Relaxed structures from a DFT study of gaseous In(NMe2)3; name: tris(dimethylamido)indium

They can include metastable forms and fragments. An ion may have rearranged or come apart. Learned potentials proposed many of the starting structures.

The neutral form of In(NMe2)3 (6 C, 18 H, 1 In and 3 N atoms, singlet), relaxed in ωB97X-D3(BJ):
28
pbc="F F F"
In 0.003 -0.014 -0.026
C -2.955 -0.629 -0.422
N -1.746 -0.945 0.306
C -1.965 -1.855 1.407
H -3.436 -1.544 -0.823
H -3.711 -0.117 0.21
H -2.739 0.027 -1.28
H -1.027 -2.052 1.949
H -2.361 -2.831 1.06
H -2.693 -1.455 2.143
C 1.815 -2.251 0.97
N 1.724 -0.866 0.568
C 2.923 -0.11 0.848
H 2.665 -2.76 0.473
H 1.964 -2.369 2.065
H 0.902 -2.802 0.697
H 3.8 -0.516 0.303
H 3.183 -0.118 1.928
H 2.806 0.943 0.548
C -1.063 2.626 -1.122
N 0.044 1.697 -1.077
C 1.245 2.211 -1.695
H -0.824 3.587 -0.62
H -1.352 2.87 -2.165
H -1.951 2.208 -0.622
H 1.069 2.485 -2.755
H 1.631 3.12 -1.186
H 2.048 1.457 -1.684

The cation of In(NMe2)3 (6 C, 18 H, 1 In and 3 N atoms, charge +1, doublet), relaxed in ωB97X-D3(BJ):
28
pbc="F F F"
In -0.019 -0.443 0.259
C -2.873 -0.441 -0.673
N -1.941 -0.812 0.381
C -2.452 -1.852 1.27
H -3.141 -1.3 -1.315
H -3.806 -0.043 -0.237
H -2.448 0.34 -1.324
H -1.725 -2.087 2.063
H -2.686 -2.786 0.728
H -3.377 -1.506 1.764
C 2.3 -2.15 1.052
N 1.878 -0.837 0.573
C 2.853 0.214 0.825
H 3.237 -2.451 0.551
H 2.483 -2.158 2.143
H 1.545 -2.917 0.824
H 3.802 -0.013 0.307
H 3.076 0.327 1.902
H 2.495 1.187 0.456
C -0.807 2.592 -0.554
N 0.058 1.486 -0.868
C 0.98 1.692 -1.953
H -0.203 3.393 -0.085
H -1.248 3.018 -1.472
H -1.599 2.286 0.143
H 0.414 1.693 -2.905
H 1.472 2.677 -1.871
H 1.731 0.891 -1.985

The anion of In(NMe2)3 (6 C, 18 H, 1 In and 3 N atoms, charge -1, doublet), relaxed in ωB97X-D3(BJ):
28
pbc="F F F"
In -0.063 0.386 0.659
C -2.672 -0.735 -0.489
N -1.572 -1.087 0.37
C -2.012 -1.861 1.498
H -3.169 -1.639 -0.912
H -3.48 -0.155 0.025
H -2.312 -0.125 -1.334
H -1.16 -2.115 2.154
H -2.48 -2.822 1.182
H -2.77 -1.344 2.139
C 1.74 -2.089 0.723
N 1.768 -0.677 0.447
C 2.981 -0.071 0.922
H 2.573 -2.625 0.21
H 1.838 -2.34 1.81
H 0.793 -2.526 0.366
H 3.881 -0.504 0.426
H 3.149 -0.188 2.022
H 2.984 1.013 0.712
C -1.092 2.715 -1.092
N -0.173 1.611 -1.077
C 1.07 1.948 -1.72
H -0.707 3.636 -0.586
H -1.351 3.022 -2.133
H -2.036 2.445 -0.588
H 0.92 2.207 -2.794
H 1.591 2.828 -1.264
H 1.763 1.092 -1.676
